Relaxed structures: Fd-3m MgCu2(100) on I4/mmm TaNi2(001)

2 cells of MgCu2(100) on 5 of TaNi2(001), with [010] along [2-10]; the film is strained by +1.0% and +1.0% in the plane and −0.9% along its normal. The learned potential PET-MAD placed the film on the substrate, for up to three pairs of terminations. DFT then relaxed up to 6 Å on each side of the interface, with the rest of the substrate held and the rest of the film rigid, and the same atoms of each slab alone.

The interface (28 Cu, 14 Mg, 30 Ni and 15 Ta atoms), relaxed in r2SCAN+rVV10:
87
Lattice="3.1348 6.2696 0 -6.2696 3.1348 0 0 0 35.84" pbc="T T F"
Ni -1.573 1.565 6.574
Ni -4.708 4.7 6.574
Ni -1.573 4.7 6.574
Ni 1.562 4.7 6.574
Ni -1.573 7.835 6.574
Ta -3.139 3.131 7.8
Ta -0.004 3.131 7.8
Ta -3.139 6.266 7.8
Ta -0.004 6.266 7.8
Ta 3.13 6.266 7.8
Ni -1.57 1.569 9.152
Ni -4.704 4.704 9.152
Ni -1.57 4.704 9.152
Ni 1.565 4.704 9.152
Ni -1.57 7.838 9.152
Ni -0.002 0.001 10.418
Ni -3.137 3.136 10.418
Ni -0.002 3.136 10.418
Ni -3.137 6.27 10.418
Ni -0.002 6.27 10.418
Ta -1.567 1.567 11.724
Ta -4.702 4.702 11.724
Ta -1.567 4.702 11.724
Ta 1.567 4.702 11.724
Ta -1.567 7.837 11.724
Ni -3.143 3.131 13.04
Ni 0.032 3.142 13.039
Ni -3.153 6.256 13.037
Ni 0.006 6.273 13.032
Ni -0.012 0.007 13.074
Ni -1.561 1.582 14.336
Ni -1.567 4.683 14.265
Ni 1.616 4.711 14.347
Ni -1.583 7.861 14.328
Ni -4.734 4.669 14.358
Ta -0.026 3.113 15.599
Ta -3.184 3.166 15.636
Ta 0.068 6.244 15.581
Ta -3.107 6.277 15.589
Ta -3.131 9.4 15.785
Ni -1.523 4.727 16.728
Ni -1.731 1.679 16.919
Ni -1.427 7.676 16.859
Ni 1.516 4.48 16.986
Ni -4.656 4.923 16.995
Cu -0.257 5.842 18.293
Cu -4.989 3.085 18.436
Cu -2.726 3.822 18.385
Cu 2.132 6.254 18.432
Mg -0.284 2.698 18.772
Mg -2.815 6.732 18.75
Cu 1.239 4.463 19.925
Cu -4.307 5.013 19.946
Cu 0.595 6.794 20.197
Cu -3.486 2.752 20.261
Mg -1.485 4.765 20.772
Mg -6.174 3.148 20.895
Cu -3.458 6.676 21.642
Cu 0.457 2.817 21.651
Cu -1.868 2.045 21.823
Cu -1.101 7.409 21.777
Mg -3.832 3.995 22.608
Mg 0.86 5.5 22.588
Cu -0.304 1.216 23.432
Cu -1.087 3.567 23.432
Cu -1.871 5.918 23.432
Cu -2.655 8.269 23.432
Mg -3.048 1.607 24.268
Mg -4.615 6.309 24.268
Cu -5.002 3.569 25.124
Cu -2.658 4.349 25.124
Cu -0.3 5.136 25.124
Cu 2.044 5.916 25.124
Mg -0.696 2.392 25.966
Mg -2.263 7.094 25.966
Cu -3.443 2.784 26.836
Cu 1.259 4.351 26.836
Cu -4.224 5.136 26.835
Cu 0.478 6.704 26.835
Mg -6.185 3.175 27.661
Mg -1.483 4.743 27.661
Cu -1.855 2.009 28.521
Cu 0.461 2.78 28.524
Cu -3.422 6.711 28.521
Cu -1.106 7.482 28.524
Mg -3.837 3.959 29.279
Mg 0.866 5.527 29.279

The strained slab of Fd-3m MgCu2(100) alone (28 Cu and 14 Mg atoms), relaxed in r2SCAN+rVV10:
42
Lattice="3.1348 6.2696 0 -6.2696 3.1348 0 0 0 24" pbc="T T F"
Cu -5.055 3.554 6.573
Cu -2.61 4.369 6.572
Cu -0.353 5.121 6.573
Cu 2.092 5.936 6.572
Mg -0.697 2.394 7.187
Mg -2.265 7.096 7.187
Cu -3.437 2.776 8.159
Cu 1.265 4.343 8.159
Cu -4.228 5.147 8.159
Cu 0.474 6.714 8.159
Mg -6.184 3.177 9.036
Mg -1.482 4.745 9.036
Cu -1.865 2.004 9.845
Cu 0.47 2.783 9.844
Cu -3.432 6.707 9.845
Cu -1.098 7.485 9.844
Mg -3.833 3.961 10.729
Mg 0.87 5.528 10.729
Cu -0.305 1.218 11.565
Cu -1.089 3.569 11.565
Cu -1.873 5.92 11.565
Cu -2.657 8.271 11.565
Mg -3.05 1.609 12.4
Mg -4.617 6.311 12.4
Cu -5.004 3.571 13.256
Cu -2.659 4.351 13.257
Cu -0.302 5.138 13.256
Cu 2.043 5.918 13.257
Mg -0.698 2.394 14.099
Mg -2.265 7.096 14.099
Cu -3.445 2.785 14.969
Cu 1.258 4.353 14.969
Cu -4.226 5.138 14.968
Cu 0.476 6.706 14.968
Mg -6.187 3.177 15.794
Mg -1.485 4.745 15.794
Cu -1.857 2.011 16.654
Cu 0.459 2.782 16.657
Cu -3.424 6.713 16.654
Cu -1.108 7.484 16.657
Mg -3.838 3.961 17.412
Mg 0.864 5.529 17.412

The interface (28 Cu, 14 Mg, 30 Ni and 15 Ta atoms), relaxed in r2SCAN+rVV10:
87
Lattice="3.1348 6.2696 0 -6.2696 3.1348 0 0 0 35.84" pbc="T T F"
Ni -1.573 1.565 6.73
Ni -4.708 4.7 6.73
Ni -1.573 4.7 6.73
Ni 1.562 4.7 6.73
Ni -1.573 7.835 6.73
Ta -3.139 3.131 7.956
Ta -0.004 3.131 7.956
Ta -3.139 6.266 7.956
Ta -0.004 6.266 7.956
Ta 3.13 6.266 7.956
Ni -1.57 1.569 9.308
Ni -4.704 4.704 9.308
Ni -1.57 4.704 9.308
Ni 1.565 4.704 9.308
Ni -1.57 7.838 9.308
Ni -0.002 0.001 10.574
Ni -3.137 3.136 10.574
Ni -0.002 3.136 10.574
Ni -3.137 6.27 10.574
Ni -0.002 6.27 10.574
Ta -1.567 1.567 11.879
Ta -4.702 4.702 11.879
Ta -1.567 4.702 11.879
Ta 1.567 4.702 11.879
Ta -1.567 7.837 11.879
Ni -3.139 3.134 13.219
Ni 0.023 3.118 13.198
Ni -3.123 6.273 13.193
Ni -0.009 6.275 13.189
Ni 3.109 6.271 13.185
Ni 1.54 4.688 14.434
Ni -1.577 1.64 14.501
Ni -1.567 4.633 14.506
Ni -4.697 4.652 14.503
Ni -1.552 7.89 14.495
Ta -3.152 6.217 15.693
Ta 3.092 6.22 15.732
Ta -0.005 6.327 15.695
Ta 0.042 3.175 15.815
Ta -3.12 3.123 15.987
Ni 1.547 4.754 16.976
Ni -1.323 1.653 17.072
Ni -4.926 4.479 17.084
Ni -1.44 4.904 17.092
Ni -1.773 7.71 17.092
Mg -3.61 5.85 18.506
Mg 0.32 6.819 18.528
Cu -2.037 3.356 18.838
Cu -4.375 2.921 18.936
Cu 0.255 4.213 18.943
Cu -3.539 8.453 18.954
Mg -0.052 1.621 19.624
Mg -1.64 6.323 20.239
Cu -3.517 4.36 20.735
Cu -2.858 2.01 20.759
Cu 1.081 5.864 20.782
Cu -4.352 6.769 20.772
Mg -0.823 3.863 21.555
Mg -2.441 8.774 21.567
Cu -1.226 1.22 22.421
Cu -5.164 5.143 22.414
Cu -2.841 5.925 22.506
Cu -0.418 6.708 22.51
Mg -3.195 3.185 23.283
Mg 1.505 4.747 23.31
Cu -0.452 2.79 24.138
Cu -5.938 3.574 24.138
Cu -1.236 5.141 24.138
Cu -2.019 7.492 24.138
Mg -3.979 5.533 24.968
Mg 0.723 7.1 24.968
Cu -4.371 2.79 25.839
Cu -2.017 3.576 25.839
Cu 0.331 4.357 25.839
Cu -3.584 8.278 25.839
Mg -0.06 1.614 26.664
Mg -1.627 6.316 26.664
Cu -2.805 2.013 27.527
Cu -3.586 4.353 27.527
Cu 1.116 5.921 27.527
Cu -4.373 6.716 27.527
Mg -0.841 3.97 28.454
Mg -2.409 8.672 28.454
Cu -1.184 1.241 29.107
Cu -5.204 5.128 29.108
Cu -2.752 5.944 29.107
Cu -0.502 6.695 29.108

The strained slab of Fd-3m MgCu2(100) alone (28 Cu and 14 Mg atoms), relaxed in r2SCAN+rVV10:
42
Lattice="3.1348 6.2696 0 -6.2696 3.1348 0 0 0 24" pbc="T T F"
Mg -3.991 5.524 6.607
Mg 0.713 7.091 6.607
Cu -4.41 2.772 7.36
Cu -2.002 3.575 7.361
Cu 0.292 4.339 7.361
Cu -3.57 8.278 7.361
Mg -0.071 1.605 8.228
Mg -1.638 6.307 8.226
Cu -2.813 1.994 9.024
Cu -3.6 4.352 9.025
Cu 1.103 5.92 9.025
Cu -4.38 6.696 9.024
Mg -0.855 3.956 9.91
Mg -2.422 8.658 9.91
Cu -1.255 1.211 10.745
Cu -5.158 5.135 10.745
Cu -2.822 5.913 10.745
Cu -0.455 6.702 10.745
Mg -3.207 3.173 11.591
Mg 1.496 4.74 11.591
Cu -0.463 2.781 12.444
Cu -5.949 3.565 12.444
Cu -1.247 5.132 12.444
Cu -2.031 7.483 12.444
Mg -3.99 5.524 13.274
Mg 0.712 7.091 13.274
Cu -4.382 2.781 14.145
Cu -2.028 3.567 14.145
Cu 0.32 4.348 14.145
Cu -3.595 8.269 14.145
Mg -0.071 1.605 14.97
Mg -1.638 6.307 14.97
Cu -2.817 2.004 15.833
Cu -3.597 4.344 15.833
Cu 1.105 5.912 15.833
Cu -4.384 6.707 15.833
Mg -0.853 3.961 16.761
Mg -2.42 8.663 16.761
Cu -1.196 1.232 17.413
Cu -5.216 5.119 17.414
Cu -2.763 5.935 17.413
Cu -0.513 6.686 17.414
